Relaxed structures from a DFT study of Ga on As's site at the As core of the 30° Shockley partial in GaAs (F-43m)

They can include metastable forms and reference structures, such as a clean host or a free molecule. Learned potentials proposed many of the starting structures, and made any amorphous part.

The defect in the dipole's cell (As287Ga289, charge -1, net moment 1 μB), relaxed in r2SCAN:
576
Lattice="21.4436 -19.6645 0.9696 20.3312 19.6645 -0.8532 0 0 16.0337" pbc="T T T"
As 12.496 9.417 -0.363
Ga 28.724 10.228 -0.288
As 17.196 6.135 -0.185
As 24.151 6.119 -0.152
Ga 19.515 6.941 -0.153
Ga 26.457 6.935 -0.205
As 19.489 9.395 -0.164
As 26.426 9.384 -0.208
Ga 14.832 10.221 -0.234
Ga 21.805 10.206 -0.157
As 14.857 12.681 -0.206
Ga 17.255 3.68 -0.122
Ga 24.215 3.668 -0.098
As 21.807 12.661 -0.121
Ga 17.189 13.49 -0.131
Ga 24.118 13.477 -0.148
As 24.147 15.932 -0.073
Ga 22.02 0.397 0.044
As 17.254 15.945 -0.045
Ga 19.587 16.777 -0.017
As 12.929 -0.423 0.146
Ga 15.179 0.407 0.051
Ga 26.858 -2.857 0.236
Ga 12.94 -2.886 0.288
As 31.643 -3.583 0.395
Ga 10.731 -6.277 0.464
Ga 31.623 -6.064 0.494
As 10.72 -3.879 0.489
As 8.394 -7.007 0.598
Ga 6.122 -2.909 0.732
Ga 34 -2.805 0.861
As 6.239 -0.44 0.871
Ga 3.978 0.426 0.982
As 41.229 -0.424 1.102
Ga 38.94 0.413 1.162
As 4.239 2.877 1.209
As 34.164 -0.364 1.28
Ga 6.603 3.671 1.275
As 6.648 6.137 1.374
Ga 34.491 3.748 1.506
As 34.528 6.188 1.535
Ga 8.99 6.935 1.554
Ga 11.33 10.26 1.616
Ga 9.564 -0.646 1.696
As 11.453 2.879 1.675
As 32.191 2.995 1.675
As 13.704 6.162 1.718
Ga 29.909 6.997 1.672
As 29.891 9.434 1.694
Ga 13.758 3.709 1.793
As 27.622 6.133 1.791
Ga 16.027 6.963 1.804
As 16.008 9.417 1.784
As 22.952 9.376 1.844
Ga 18.332 10.221 1.838
Ga 25.259 10.183 1.805
As 25.242 12.625 1.839
As 18.427 2.855 1.908
As 25.381 2.854 1.91
Ga 20.738 3.665 1.919
Ga 27.678 3.678 1.85
As 20.675 6.117 1.861
Ga 22.986 6.927 1.853
As 18.344 12.675 1.876
Ga 20.664 13.49 1.894
As 23.217 -0.421 2.047
As 30.042 -0.407 1.954
Ga 25.517 0.402 2.008
As 20.714 15.945 1.979
Ga 23.034 16.772 1.96
As 16.266 -0.413 2.107
Ga 18.562 0.405 2.067
Ga 11.642 0.46 2.063
As 18.736 -16.788 2.21
Ga 21.05 -15.959 2.178
As 21.039 -3.686 2.188
Ga 16.388 -2.866 2.213
Ga 23.351 -2.872 2.191
As 21.111 -13.503 2.252
Ga 16.499 -12.667 2.312
Ga 23.433 -12.687 2.264
As 16.501 -10.217 2.333
As 23.452 -10.229 2.29
Ga 18.81 -9.404 2.29
Ga 25.777 -9.415 2.334
As 18.786 -6.952 2.271
As 25.767 -6.957 2.306
Ga 14.144 -6.144 2.348
Ga 21.097 -6.138 2.256
As 14.095 -3.693 2.296
As 28.051 -3.677 2.284
Ga 30.372 -2.819 2.32
Ga 28.092 -6.133 2.378
Ga 9.464 -2.938 2.427
Ga 32.171 0.654 2.376
As 30.451 -10.252 2.483
Ga 11.875 -9.434 2.464
As 11.855 -6.996 2.489
As 32.794 -6.929 2.535
Ga 7.211 -6.238 2.621
As 7.215 -3.818 2.689
Ga 35.136 -6.146 2.757
As 35.192 -3.689 2.843
Ga 37.549 -2.888 2.938
Ga 7.569 0.399 2.853
As 2.853 -0.426 2.974
Ga 0.565 0.419 3.032
As 37.793 -0.435 3.147
Ga 35.51 0.367 3.244
As 7.797 2.843 3.292
As 35.62 2.856 3.46
Ga 10.171 3.609 3.601
As 10.167 6.093 3.597
Ga 33.38 6.99 3.559
As 12.497 9.416 3.65
Ga 31.084 3.847 3.69
As 31.051 6.26 3.679
Ga 12.496 6.942 3.697
Ga 28.737 10.218 3.722
As 14.924 2.855 3.84
As 28.842 2.861 3.842
As 17.189 6.126 3.824
Ga 26.464 6.944 3.801
As 19.488 9.392 3.845
As 26.431 9.393 3.799
Ga 14.829 10.227 3.777
As 14.848 12.689 3.807
As 21.915 2.851 3.932
Ga 17.246 3.669 3.893
Ga 24.217 3.668 3.909
As 24.158 6.121 3.855
Ga 19.51 6.937 3.859
Ga 21.805 10.207 3.853
As 21.812 12.663 3.888
Ga 17.181 13.491 3.883
Ga 24.126 13.481 3.861
As 24.17 15.94 3.94
Ga 22.056 0.4 4.041
Ga 28.913 0.381 3.979
As 17.236 15.947 3.976
Ga 19.565 16.776 3.997
As 19.762 -0.419 4.06
As 26.627 -0.422 4.056
Ga 15.039 0.403 4.083
As 22.194 -16.784 4.175
Ga 17.582 -15.963 4.231
Ga 24.527 -15.958 4.188
As 17.569 -3.689 4.211
As 24.529 -3.692 4.219
Ga 19.87 -2.87 4.182
As 12.717 -0.419 4.158
As 17.642 -13.504 4.298
As 24.591 -13.501 4.27
Ga 19.953 -12.684 4.264
Ga 26.925 -12.687 4.334
As 19.966 -10.227 4.291
Ga 15.347 -9.407 4.348
Ga 22.283 -9.412 4.29
As 15.322 -6.96 4.334
As 22.265 -6.957 4.27
Ga 17.625 -6.14 4.277
Ga 24.585 -6.145 4.295
Ga 12.904 -2.869 4.285
Ga 26.846 -2.866 4.252
As 13.049 -10.242 4.434
As 26.953 -10.223 4.352
As 29.298 -6.929 4.408
As 31.659 -3.58 4.4
Ga 29.287 -9.403 4.46
Ga 10.67 -6.14 4.487
Ga 31.629 -6.063 4.5
As 10.61 -3.679 4.474
As 8.383 -7.005 4.607
Ga 6.158 -2.915 4.721
As 6.379 -0.442 4.839
Ga 34.04 -2.843 4.854
Ga 32.256 0.649 4.86
Ga 4.072 0.417 4.959
As 41.162 -0.423 5.127
Ga 38.873 0.415 5.201
As 4.255 2.875 5.211
As 34.38 -0.43 5.275
Ga 6.606 3.694 5.278
As 6.648 6.153 5.378
Ga 34.513 3.752 5.484
As 34.537 6.191 5.542
As 32.23 2.974 5.638
Ga 8.99 6.942 5.561
Ga 11.329 10.263 5.626
As 11.382 2.785 5.706
As 13.676 6.115 5.732
Ga 29.904 7.001 5.712
As 29.891 9.435 5.716
Ga 13.717 3.649 5.808
Ga 27.67 3.681 5.829
As 27.617 6.135 5.8
Ga 16.007 6.935 5.812
As 15.996 9.395 5.79
Ga 18.323 10.207 5.846
Ga 25.27 10.195 5.814
As 30.242 -0.35 5.948
As 18.438 2.856 5.914
As 25.375 2.853 5.919
Ga 20.747 3.668 5.926
As 20.682 6.121 5.868
Ga 22.993 6.932 5.858
As 22.96 9.384 5.852
As 25.257 12.643 5.852
As 18.34 12.663 5.881
Ga 20.66 13.484 5.9
Ga 18.591 0.405 6.039
Ga 25.481 0.401 6.046
As 20.711 15.941 5.98
Ga 23.026 16.777 5.959
As 16.302 -0.422 6.054
As 23.192 -0.424 6.073
As 18.72 -16.786 6.222
Ga 21.038 -15.956 6.189
As 21.037 -3.688 6.201
Ga 16.398 -2.873 6.203
Ga 23.347 -2.874 6.203
Ga 11.631 0.372 6.242
As 21.106 -13.5 6.262
Ga 16.506 -12.665 6.317
Ga 23.427 -12.679 6.273
As 16.504 -10.216 6.344
As 23.452 -10.222 6.298
Ga 18.812 -9.404 6.301
Ga 25.779 -9.407 6.344
As 18.786 -6.952 6.284
As 25.775 -6.948 6.315
Ga 14.155 -6.157 6.34
Ga 21.097 -6.14 6.268
As 14.104 -3.705 6.266
As 28.074 -3.657 6.289
Ga 30.4 -2.783 6.319
Ga 11.879 -9.449 6.441
As 11.865 -7.013 6.433
Ga 28.103 -6.119 6.384
As 30.451 -10.248 6.493
As 32.79 -6.926 6.547
Ga 7.229 -6.214 6.633
Ga 9.531 -3.021 6.603
As 7.225 -3.775 6.716
Ga 35.13 -6.144 6.778
As 35.175 -3.685 6.88
As 2.857 -0.42 6.93
Ga 7.344 0.424 6.949
Ga 37.527 -2.876 6.96
Ga 0.574 0.421 7.001
As 9.516 -0.624 7.241
As 37.708 -0.417 7.201
Ga 35.413 0.445 7.333
As 7.759 2.848 7.298
As 35.603 2.901 7.481
Ga 10.152 3.599 7.628
As 10.155 6.083 7.605
Ga 33.376 6.988 7.566
Ga 31.087 3.726 7.676
As 31.072 6.176 7.678
Ga 12.488 6.934 7.706
As 12.493 9.409 7.656
Ga 28.725 10.223 7.731
As 14.946 2.85 7.846
As 28.814 2.883 7.84
As 17.195 6.132 7.832
Ga 26.458 6.935 7.812
As 26.428 9.385 7.808
Ga 14.828 10.216 7.784
As 14.854 12.677 7.812
Ga 28.999 0.44 7.913
As 21.913 2.85 7.944
Ga 17.257 3.679 7.896
Ga 24.217 3.669 7.919
As 24.152 6.121 7.865
Ga 19.515 6.94 7.865
As 19.488 9.393 7.854
Ga 21.805 10.206 7.86
As 21.805 12.66 7.897
Ga 17.185 13.487 7.887
Ga 24.117 13.476 7.869
As 24.138 15.93 7.945
As 26.699 -0.41 8.033
As 17.248 15.943 7.973
Ga 19.578 16.777 8.002
As 12.965 -0.459 8.143
As 19.727 -0.417 8.078
Ga 15.21 0.409 8.062
Ga 22.026 0.397 8.061
As 22.195 -16.783 8.177
Ga 17.582 -15.957 8.247
Ga 24.526 -15.955 8.188
As 17.557 -3.687 8.221
As 24.538 -3.685 8.225
Ga 19.861 -2.869 8.191
As 17.641 -13.5 8.31
As 24.59 -13.499 8.273
Ga 19.952 -12.681 8.276
Ga 26.924 -12.689 8.344
As 19.969 -10.225 8.301
Ga 22.286 -9.409 8.3
As 15.312 -6.96 8.345
As 22.271 -6.954 8.278
Ga 17.617 -6.139 8.286
Ga 24.591 -6.139 8.302
Ga 12.986 -2.921 8.294
Ga 26.858 -2.857 8.253
As 13.033 -10.23 8.444
As 26.951 -10.224 8.363
Ga 15.338 -9.411 8.357
As 29.293 -6.93 8.419
As 31.643 -3.582 8.412
Ga 29.284 -9.404 8.47
Ga 10.733 -6.308 8.481
Ga 31.623 -6.063 8.512
As 10.755 -3.9 8.482
As 8.393 -7.01 8.612
Ga 6.104 -2.905 8.739
Ga 34.001 -2.805 8.879
As 6.141 -0.431 8.882
Ga 3.904 0.439 8.992
As 41.213 -0.424 9.121
Ga 38.929 0.413 9.18
As 4.223 2.883 9.227
As 34.167 -0.364 9.298
Ga 6.589 3.681 9.296
As 6.639 6.142 9.392
Ga 34.492 3.745 9.523
As 34.53 6.186 9.553
Ga 8.985 6.931 9.574
Ga 11.328 10.256 9.634
As 11.427 2.808 9.697
As 32.192 2.993 9.693
As 13.689 6.13 9.736
Ga 29.91 6.994 9.689
As 29.893 9.432 9.711
As 9.585 -0.629 9.773
Ga 13.743 3.671 9.811
As 27.623 6.133 9.808
Ga 16.016 6.944 9.821
As 16 9.402 9.801
Ga 25.273 10.201 9.822
As 18.433 2.856 9.924
As 25.382 2.854 9.927
Ga 20.744 3.669 9.935
Ga 27.679 3.677 9.867
As 20.68 6.122 9.878
Ga 22.992 6.935 9.87
As 22.962 9.388 9.86
Ga 18.325 10.212 9.855
As 18.339 12.669 9.893
As 25.266 12.651 9.854
Ga 20.66 13.486 9.912
As 30.044 -0.407 9.971
Ga 25.518 0.402 10.026
As 20.708 15.941 9.996
Ga 23.026 16.772 9.978
As 16.282 -0.417 10.121
As 23.218 -0.421 10.065
Ga 11.77 0.39 10.079
Ga 18.576 0.406 10.081
As 18.731 -16.787 10.227
Ga 21.044 -15.956 10.196
As 21.039 -3.686 10.206
Ga 16.407 -2.87 10.227
Ga 23.351 -2.872 10.208
As 21.108 -13.501 10.27
Ga 16.5 -12.668 10.329
Ga 23.429 -12.684 10.282
As 23.45 -10.227 10.308
Ga 18.811 -9.405 10.308
As 18.787 -6.952 10.289
As 25.766 -6.955 10.325
Ga 21.099 -6.139 10.274
As 14.117 -3.707 10.314
As 28.05 -3.676 10.301
Ga 30.371 -2.819 10.338
As 16.502 -10.218 10.351
Ga 25.774 -9.411 10.354
Ga 14.157 -6.159 10.363
Ga 28.091 -6.131 10.395
Ga 9.563 -3.02 10.418
Ga 32.173 0.653 10.395
As 30.449 -10.255 10.501
Ga 11.881 -9.448 10.478
As 11.867 -7.011 10.502
As 32.792 -6.931 10.552
Ga 7.239 -6.201 10.634
As 7.253 -3.759 10.689
Ga 35.134 -6.148 10.775
Ga 7.496 0.403 10.768
As 35.19 -3.69 10.862
Ga 37.546 -2.889 10.957
As 2.821 -0.426 10.994
Ga 0.544 0.42 11.053
As 37.793 -0.436 11.17
Ga 35.51 0.367 11.266
As 7.804 2.821 11.286
As 35.619 2.856 11.479
Ga 10.18 3.585 11.632
As 10.165 6.074 11.609
Ga 33.382 6.988 11.577
Ga 31.085 3.846 11.707
As 31.052 6.26 11.697
Ga 12.493 6.932 11.715
As 12.494 9.409 11.665
Ga 28.739 10.224 11.736
As 17.191 6.126 11.841
Ga 26.465 6.948 11.817
As 26.434 9.397 11.816
Ga 14.826 10.222 11.793
As 14.847 12.685 11.823
As 14.928 2.854 11.859
As 21.917 2.852 11.949
As 28.842 2.861 11.859
Ga 17.251 3.67 11.908
Ga 24.219 3.67 11.925
As 24.16 6.123 11.871
Ga 19.511 6.938 11.874
As 19.49 9.393 11.861
Ga 21.808 10.209 11.869
As 21.818 12.666 11.903
Ga 17.18 13.489 11.9
Ga 24.133 13.485 11.877
As 24.183 15.942 11.947
Ga 28.913 0.381 11.997
As 17.236 15.945 11.993
Ga 19.566 16.775 12.015
As 19.764 -0.418 12.079
As 26.627 -0.421 12.074
Ga 15.061 0.405 12.093
Ga 22.057 0.401 12.059
As 22.187 -16.783 12.193
Ga 24.519 -15.954 12.208
As 17.571 -3.688 12.234
As 24.528 -3.691 12.237
Ga 19.872 -2.869 12.201
As 12.749 -0.435 12.19
Ga 17.581 -15.963 12.25
As 17.641 -13.504 12.317
As 24.587 -13.498 12.289
Ga 19.952 -12.683 12.284
As 19.966 -10.226 12.31
Ga 22.282 -9.411 12.309
As 22.264 -6.956 12.289
Ga 17.627 -6.139 12.295
Ga 24.584 -6.144 12.314
Ga 12.938 -2.887 12.306
Ga 26.846 -2.865 12.27
Ga 26.922 -12.688 12.356
As 26.952 -10.224 12.371
Ga 15.348 -9.408 12.368
As 15.324 -6.96 12.358
As 29.297 -6.93 12.425
As 31.658 -3.58 12.417
As 13.051 -10.244 12.453
Ga 29.285 -9.403 12.477
Ga 10.681 -6.153 12.491
Ga 31.628 -6.063 12.517
As 10.645 -3.689 12.497
As 8.388 -6.996 12.622
Ga 6.173 -2.903 12.745
As 6.389 -0.438 12.823
Ga 34.04 -2.843 12.872
Ga 4.084 0.413 12.95
Ga 32.256 0.65 12.878
As 41.165 -0.425 13.157
Ga 38.876 0.415 13.226
As 4.256 2.871 13.223
As 34.379 -0.43 13.294
Ga 6.613 3.666 13.295
As 6.653 6.134 13.387
Ga 34.513 3.753 13.503
As 34.537 6.192 13.562
Ga 8.991 6.935 13.574
Ga 11.329 10.261 13.64
As 11.394 2.787 13.723
As 32.23 2.974 13.656
As 13.68 6.118 13.748
Ga 29.904 7.005 13.727
As 29.891 9.44 13.731
Ga 13.721 3.653 13.829
Ga 27.67 3.683 13.845
As 27.618 6.137 13.816
Ga 16.01 6.938 13.829
As 15.999 9.398 13.806
Ga 25.271 10.198 13.832
As 18.438 2.857 13.931
As 25.374 2.854 13.936
Ga 20.747 3.669 13.942
As 20.682 6.122 13.884
Ga 22.994 6.934 13.875
As 22.962 9.386 13.868
Ga 18.326 10.209 13.862
As 25.261 12.646 13.868
As 18.344 12.666 13.896
Ga 20.665 13.487 13.915
As 30.242 -0.35 13.966
As 20.722 15.943 13.993
Ga 23.043 16.776 13.971
As 16.295 -0.417 14.078
As 23.19 -0.423 14.092
Ga 18.585 0.406 14.057
Ga 25.48 0.401 14.064
As 18.72 -16.786 14.24
Ga 21.038 -15.958 14.209
As 21.035 -3.687 14.221
Ga 16.394 -2.869 14.225
Ga 23.346 -2.873 14.221
Ga 11.606 0.366 14.24
As 21.106 -13.501 14.281
Ga 16.505 -12.664 14.336
Ga 23.427 -12.68 14.294
As 23.452 -10.223 14.317
Ga 18.811 -9.402 14.32
As 18.784 -6.951 14.304
As 25.775 -6.948 14.332
Ga 21.095 -6.139 14.286
As 14.101 -3.696 14.309
As 28.073 -3.658 14.305
Ga 30.4 -2.783 14.336
As 16.503 -10.215 14.365
Ga 25.779 -9.408 14.363
Ga 14.152 -6.148 14.361
Ga 28.103 -6.119 14.401
As 30.451 -10.253 14.505
Ga 11.878 -9.443 14.457
As 11.863 -7.007 14.451
As 32.79 -6.928 14.562
Ga 9.539 -2.988 14.607
Ga 7.233 -6.206 14.653
As 7.239 -3.771 14.731
Ga 35.13 -6.144 14.794
As 35.176 -3.686 14.896
As 2.901 -0.422 14.948
Ga 7.418 0.403 14.918
Ga 37.528 -2.877 14.977
Ga 0.606 0.417 15.023
As 9.561 -0.626 15.17
As 37.709 -0.417 15.222
As 7.778 2.837 15.314
Ga 35.414 0.445 15.353
As 35.603 2.902 15.499
Ga 10.165 3.613 15.645
As 10.16 6.094 15.615
Ga 33.373 6.995 15.584
Ga 31.086 3.729 15.693
As 31.071 6.18 15.695
Ga 12.492 6.944 15.721
Ga 28.998 0.441 15.93
As 14.946 2.855 15.866
As 28.814 2.885 15.857
As 26.698 -0.41 16.05
As 21.911 2.849 15.961
As 19.719 -0.416 16.098
As 22.202 -16.785 16.192
Ga 24.535 -15.963 16.206
As 17.551 -3.682 16.243
As 24.539 -3.685 16.242
Ga 19.856 -2.868 16.21
Ga 17.583 -15.958 16.266
As 17.641 -13.5 16.328
As 24.595 -13.505 16.29
Ga 19.953 -12.682 16.294
As 19.97 -10.226 16.318
Ga 22.286 -9.409 16.318
As 22.271 -6.954 16.296
Ga 17.611 -6.135 16.305
Ga 24.591 -6.139 16.319
Ga 26.932 -12.7 16.357
As 26.955 -10.232 16.377
Ga 15.335 -9.405 16.376
As 15.305 -6.954 16.367
As 29.294 -6.933 16.434
As 13.028 -10.222 16.463
Ga 29.286 -9.407 16.483
